Relaxed surfaces of MgZnSb4 (F222)

Miller indices refer to the conventional cell with roughly a = 11.9 Å, b = 11.4 Å, c = 5.0 Å. A slab's termination, or an adsorbate's site, needn't be the most stable one. Unless it was free, the lattice is the bulk crystal's, which may come from another functional.

A (010) slab (6 Mg, 24 Sb and 6 Zn atoms), relaxed in r2SCAN+rVV10 with the first 22 atoms held:
36
Lattice="6.5002 0 0 -2.8721 9.0096 0 0 0 32.055" pbc="T T F"
Sb 2.335 1.09 11.424
Sb -0.52 3.415 11.424
Sb 4.149 5.595 11.424
Sb 1.294 7.92 11.424
Zn 4.157 2.252 13.072
Zn -0.529 6.757 13.072
Sb 4.666 0.151 14.719
Sb 3.649 4.354 14.719
Sb -0.021 4.656 14.719
Sb -1.037 8.858 14.719
Mg 0.907 2.252 16.027
Mg 2.721 6.757 16.027
Sb 5.073 1.163 17.336
Sb 3.242 3.342 17.336
Sb 0.387 5.667 17.336
Sb -1.445 7.847 17.336
Zn 3.25 0 18.983
Zn -1.436 4.505 18.983
Sb 2.742 2.101 20.631
Sb 5.573 2.404 20.631
Sb -1.944 6.606 20.631
Sb 0.886 6.908 20.631
Sb -1.864 6.509 8.746
Sb 2.911 2.308 8.804
Sb 5.707 2.432 8.774
Sb 1.034 6.733 8.776
Zn -0.507 8.83 8.781
Mg 6.388 0.03 10.104
Mg 1.797 4.472 10.317
Mg 1.698 4.396 21.771
Mg 0.137 0.02 21.898
Sb 1.33 8.168 23.233
Sb 2.277 1.211 23.29
Sb -0.676 3.388 23.321
Sb 3.887 5.553 23.251
Zn -0.057 6.027 23.336

A (110) slab (8 Mg, 32 Sb and 8 Zn atoms), relaxed in r2SCAN+rVV10:
48
Lattice="8.4442 0 0 0 9.7127 0 0 0 31.2051" pbc="T T F"
Sb 6.33 2.16 7.253
Sb 6.437 6.376 7.277
Mg 7.973 0.344 8.451
Zn 4.957 8.061 8.484
Sb 4.597 0.822 9.073
Sb 4.446 5.336 9.092
Sb 8.14 3.207 9.21
Sb 8.146 7.457 9.256
Sb 6.367 9.161 10.992
Sb 6.26 4.334 11.076
Zn 8.422 1.33 11.217
Mg 4.133 7.252 11.298
Mg 4.159 2.438 11.463
Zn 8.291 6.026 11.537
Sb 1.968 4.316 11.684
Sb 1.978 9.181 11.655
Sb 0.175 2.937 13.414
Sb 0.183 7.892 13.435
Sb 3.809 0.514 13.545
Sb 3.796 5.427 13.545
Sb 2.012 1.869 15.293
Sb 1.997 6.758 15.307
Mg 8.273 4.859 15.544
Zn 4.054 3.641 15.57
Zn 4.056 8.498 15.635
Mg 8.282 0.002 15.661
Sb 6.113 1.902 15.898
Sb 6.098 6.725 15.912
Sb 4.314 0.571 17.661
Sb 4.302 5.37 17.66
Sb 7.928 3.036 17.77
Sb 7.935 7.793 17.791
Sb 6.142 9.172 19.521
Sb 6.132 4.325 19.55
Zn 8.263 1.17 19.668
Mg 3.951 7.294 19.742
Mg 3.977 2.395 19.907
Zn 8.133 6.186 19.988
Sb 1.85 9.19 20.129
Sb 1.743 4.305 20.213
Sb 8.408 2.601 21.949
Sb 8.414 8.064 21.995
Sb 3.664 0.48 22.113
Sb 3.513 5.678 22.132
Zn 3.154 3.204 22.721
Mg 0.138 5.201 22.754
Sb 1.673 1.519 23.928
Sb 1.781 7.016 23.952

A (010) slab (6 Mg, 24 Sb and 6 Zn atoms), relaxed in r2SCAN+rVV10 with the first 18 atoms held:
36
Lattice="6.5002 0 0 2.8721 9.0096 0 0 0 30.4073" pbc="T T F"
Sb 3.758 2.101 11.424
Sb 0.928 2.404 11.424
Sb 8.445 6.606 11.424
Sb 5.614 6.908 11.424
Zn 3.25 0 13.072
Zn 1.436 4.505 13.072
Sb 1.427 1.163 14.719
Sb 3.259 3.342 14.719
Sb 6.114 5.667 14.719
Sb 7.945 7.847 14.719
Mg 5.593 2.252 16.027
Mg 3.779 6.757 16.027
Sb 1.835 0.151 17.336
Sb 2.851 4.354 17.336
Sb 6.521 4.656 17.336
Sb 7.538 8.858 17.336
Zn 2.343 2.252 18.983
Zn 7.029 6.757 18.983
Sb 4.582 1.292 8.687
Zn 1.967 1.387 8.741
Sb 6.897 3.465 8.727
Sb 2.475 5.545 8.727
Zn 7.406 7.623 8.741
Sb 4.79 7.718 8.687
Mg 4.686 4.505 10.291
Mg 0 0 10.502
Sb 4.168 1.152 20.584
Sb 7.017 3.353 20.584
Sb 2.355 5.657 20.584
Sb 5.204 7.857 20.584
Mg 0 0 21.926
Mg 4.686 4.505 21.932
Sb 3.728 2.095 23.209
Sb 0.952 2.408 23.209
Sb 8.42 6.602 23.209
Sb 5.644 6.914 23.209

A (311) slab (5 Mg, 20 Sb and 5 Zn atoms), relaxed in r2SCAN+rVV10 with the first 9 atoms held:
30
Lattice="6.3909 0 0 2.7677 9.0422 0 0 0 27.9062" pbc="T T F"
Sb 8.316 7.797 11.76
Zn 2.273 4.357 13.151
Sb 4.465 5.941 13.42
Sb 3.129 1.84 13.717
Sb 5.963 1.851 13.708
Mg 6.391 8.042 13.9
Sb 6.471 4.449 14.755
Zn 0.428 1.01 16.147
Sb 2.62 2.594 16.415
Sb 5.554 3.545 6.942
Sb 3.367 8.446 7.646
Sb 6.965 8.577 7.659
Zn 3.546 2.206 7.868
Mg 6.29 5.918 8.25
Sb 0.975 2.075 8.542
Zn 4.062 7.704 10.089
Sb 3.566 0.24 10.394
Sb 7.847 5.182 10.701
Mg 5.604 2.285 10.802
Sb 4.967 5.103 10.763
Sb 6.89 7.595 16.68
Sb 4.054 7.54 16.789
Mg 4.609 4.698 17.011
Sb 4.665 1.11 17.813
Zn 7.599 6.685 19.122
Mg 2.128 1.407 19.172
Sb 2.268 4.207 19.233
Sb 3.545 8.075 19.557
Sb 4.967 4.063 19.882
Sb 5.597 6.647 20.835

A (131) slab (5 Mg, 20 Sb and 5 Zn atoms), relaxed in r2SCAN+rVV10 with the first 10 atoms held:
30
Lattice="6.5002 0 0 -2.7211 8.9782 0 0 0 27.8869" pbc="T T F"
Sb -0.886 4.338 11.429
Sb 0.538 8.462 11.561
Mg 2.872 6.781 11.828
Sb 6.114 1.234 13.092
Zn -0.378 4.835 14.053
Sb 0.13 7.501 14.196
Sb 3.8 7.729 14.396
Sb 1.445 2.875 14.528
Mg 3.779 1.193 14.795
Sb 4.3 4.625 16.059
Sb 0.454 3.339 7.036
Sb 0.873 0.878 8.347
Sb 2.291 4.921 8.471
Sb 3.666 0.764 8.672
Mg 4.799 3.461 8.819
Zn 0.983 7.138 8.796
Sb -1.339 6.806 10.123
Zn 1.382 1.466 10.956
Sb 1.941 4.115 11.182
Zn -2.29 8.185 17.073
Sb 1.038 1.886 17.19
Sb 4.67 2.137 17.361
Sb -0.326 6.253 17.435
Mg 2.019 4.566 17.803
Sb 2.593 8.006 19.22
Zn -0.423 2.834 19.627
Mg -0.225 8.345 19.647
Sb -0.773 5.398 20.162
Sb 2.917 5.433 20.321
Sb 0.383 0.708 20.879

A (010) slab (12 Mg, 48 Sb and 12 Zn atoms), relaxed in r2SCAN+rVV10:
72
Lattice="9.7127 0 0 4.8563 12.0594 0 0 0 32.055" pbc="T T F"
Sb 1.898 1.425 8.556
Sb 10.221 4.636 8.56
Sb 6.556 1.707 8.66
Zn 9.078 2.244 8.735
Sb 5.559 4.359 8.661
Zn 3.037 3.813 8.758
Sb 9.294 7.849 8.83
Sb 7.708 10.269 8.834
Sb 4.363 7.851 8.854
Sb 12.644 10.282 8.861
Mg 7.274 6.299 10.076
Mg 9.718 11.818 10.089
Mg 12.193 6.339 10.286
Mg 4.807 11.793 10.31
Sb 2.933 1.712 11.249
Sb 7.778 1.77 11.296
Sb 4.339 4.297 11.301
Sb 9.188 4.35 11.252
Sb 5.342 7.819 11.513
Sb 10.154 7.838 11.521
Sb 6.85 10.28 11.526
Sb 11.655 10.301 11.518
Zn 10.914 3.02 12.88
Zn 6.063 3.032 12.986
Zn 8.499 9.05 13.232
Zn 13.35 9.054 13.179
Sb 4.291 1.753 14.57
Sb 9.165 1.769 14.562
Sb 2.951 4.268 14.561
Sb 7.845 4.295 14.579
Sb 6.724 7.796 14.832
Sb 11.593 7.794 14.827
Sb 5.392 10.304 14.831
Sb 10.267 10.307 14.838
Mg 2.478 0.006 16.009
Mg 7.365 0.006 16.009
Mg 4.783 6.011 15.982
Mg 9.639 6.06 16.035
Sb 5.411 1.764 17.179
Sb 10.249 1.767 17.186
Sb 1.867 4.275 17.185
Sb 6.736 4.277 17.19
Sb 12.701 7.776 17.439
Sb 9.148 10.318 17.447
Sb 7.807 7.803 17.457
Sb 4.309 10.301 17.455
Zn 3.643 3.021 18.786
Zn 8.494 3.017 18.838
Zn 10.919 9.038 19.032
Zn 6.057 9.051 19.137
Sb 1.993 1.791 20.491
Sb 6.799 1.77 20.499
Sb 5.297 4.233 20.496
Sb 10.199 4.252 20.504
Sb 9.196 7.774 20.717
Sb 12.635 10.301 20.721
Sb 4.331 7.721 20.766
Sb 7.79 10.359 20.769
Mg 9.663 0.278 21.707
Mg 7.337 5.732 21.731
Mg 4.862 0.253 21.928
Mg 2.418 5.772 21.942
Sb 2.852 1.802 23.183
Sb 7.788 1.789 23.156
Sb 4.437 4.222 23.187
Sb 9.219 4.22 23.164
Zn 7.893 8.258 23.259
Zn 4.222 9.827 23.282
Sb 10.415 7.712 23.356
Sb 11.412 10.364 23.357
Sb 5.364 7.435 23.458
Sb 6.754 10.646 23.461
